Relaxed structures from a DFT study of the aqueous cleavage of the Si-O bond of Si(CH3)3-OSi(OH)3 (a cluster model of a silylated oxide or low-k film) by HF with acetic acid; 3 further explicit waters, its parts already together

They can include metastable forms and fragments. Learned potentials proposed many of the starting structures.

The reactants' complex (5 C, 1 F, 23 H, 9 O and 2 Si atoms, singlet), relaxed in B3LYP-D4 in a continuum of water:
40
pbc="F F F"
C -0.969 -2.295 -3.177
Si -0.425 -0.671 -2.442
C 1.265 -0.183 -3.05
C -1.68 0.669 -2.764
O -0.295 -0.882 -0.787
Si -1.041 -1.049 0.625
O -1.011 0.404 1.397
O -2.583 -1.511 0.326
O -0.338 -2.199 1.556
F 2.268 -1.953 1.891
C 1.509 3.571 -1.244
C 1.145 2.516 -0.243
O -0.142 2.479 0.045
O 1.963 1.74 0.249
O -0.819 -2.18 4.319
O -0.143 0.402 3.918
O 2.186 0.32 2.528
H -0.242 -3.093 -2.952
H -1.949 -2.6 -2.774
H -1.061 -2.216 -4.273
H 1.586 0.775 -2.612
H 2.014 -0.949 -2.79
H 1.26 -0.071 -4.147
H -1.789 0.843 -3.848
H -2.669 0.39 -2.364
H -1.372 1.616 -2.294
H -0.759 0.45 2.36
H -3.214 -1.557 1.059
H 0.647 -2.176 1.66
H -0.416 1.048 4.587
H 1.039 4.528 -0.976
H 1.108 3.268 -2.225
H 2.597 3.68 -1.312
H -0.391 1.691 0.622
H 2.004 0.853 1.709
H -1.747 -2.351 4.54
H -0.42 -0.495 4.243
H -0.756 -2.323 3.348
H 2.255 -0.906 2.185
H 1.385 0.417 3.105

The products' complex (5 C, 1 F, 23 H, 9 O and 2 Si atoms, singlet), relaxed in B3LYP-D4 in a continuum of water:
40
pbc="F F F"
C 0.367 -1.996 2.488
Si 1.875 -2.055 1.408
C 3.085 -3.363 1.926
C 2.66 -0.393 1.166
O 1.102 2.678 -0.385
Si -0.178 2.952 0.599
O -1.475 3.529 -0.211
O -0.572 1.63 1.476
O 0.39 4.12 1.599
F 1.332 -2.527 -0.096
C -0.498 1.748 -3.587
C -0.415 0.552 -2.689
O 0.378 0.452 -1.753
O -1.295 -0.395 -2.958
O -1.244 -2.214 -1.028
O -3.311 1.769 -1.085
O -2.33 -0.217 0.522
H -0.359 -1.258 2.115
H -0.125 -2.981 2.536
H 0.654 -1.707 3.513
H 3.93 -3.426 1.221
H 2.602 -4.352 1.985
H 3.492 -3.123 2.923
H 1.926 0.343 0.806
H 3.49 -0.445 0.443
H 3.065 -0.029 2.125
H -2.156 2.894 -0.563
H -1.187 0.944 1.116
H -0.226 4.512 2.234
H -3.168 1.522 -2.011
H -0.731 1.448 -4.618
H -1.322 2.386 -3.226
H 0.435 2.323 -3.547
H -0.337 -2.425 -0.727
H -1.245 -1.127 -2.27
H -1.697 -3.063 -1.151
H -3.037 0.976 -0.563
H 0.995 1.894 -0.974
H -2.904 -0.584 1.211
H -1.965 -0.993 0.033

An intermediate (5 C, 1 F, 23 H, 9 O and 2 Si atoms, singlet), relaxed in B3LYP-D4 in a continuum of water:
40
pbc="F F F"
C -1.853 2.04 0.601
Si -0.69 0.979 -0.435
C -1.425 0.104 -1.931
C 1.167 0.988 -0.086
O -0.945 -0.534 0.691
Si -1.1 -2.12 0.523
O 0.058 -2.663 -0.534
O -2.517 -2.642 -0.13
O -0.952 -2.858 1.98
F -0.378 2.545 -1.502
C 1.036 0.506 4.958
C 0.49 -0.258 3.789
O -0.249 0.467 2.976
O 0.716 -1.455 3.599
O 2.009 -1.603 -2.099
O 1.235 -0.238 -4.07
O 1.056 2.181 -3.574
H -1.287 2.824 1.132
H -2.571 2.556 -0.057
H -2.42 1.463 1.346
H -1.474 0.749 -2.819
H -2.449 -0.228 -1.693
H -0.849 -0.795 -2.194
H 1.403 1.834 0.582
H 1.519 0.066 0.398
H 1.744 1.142 -1.01
H 0.087 -3.615 -0.716
H -3.328 -2.514 0.384
H -0.323 -2.419 2.604
H 0.346 -0.548 -4.318
H 1.748 1.261 4.588
H 0.221 1.045 5.465
H 1.541 -0.168 5.66
H 2.566 -1.059 -1.52
H 1.531 -0.788 -3.228
H 1.273 -1.928 -1.52
H 1.158 0.808 -3.826
H -0.533 -0.025 2.126
H 0.506 2.35 -2.747
H 1.935 2.55 -3.393
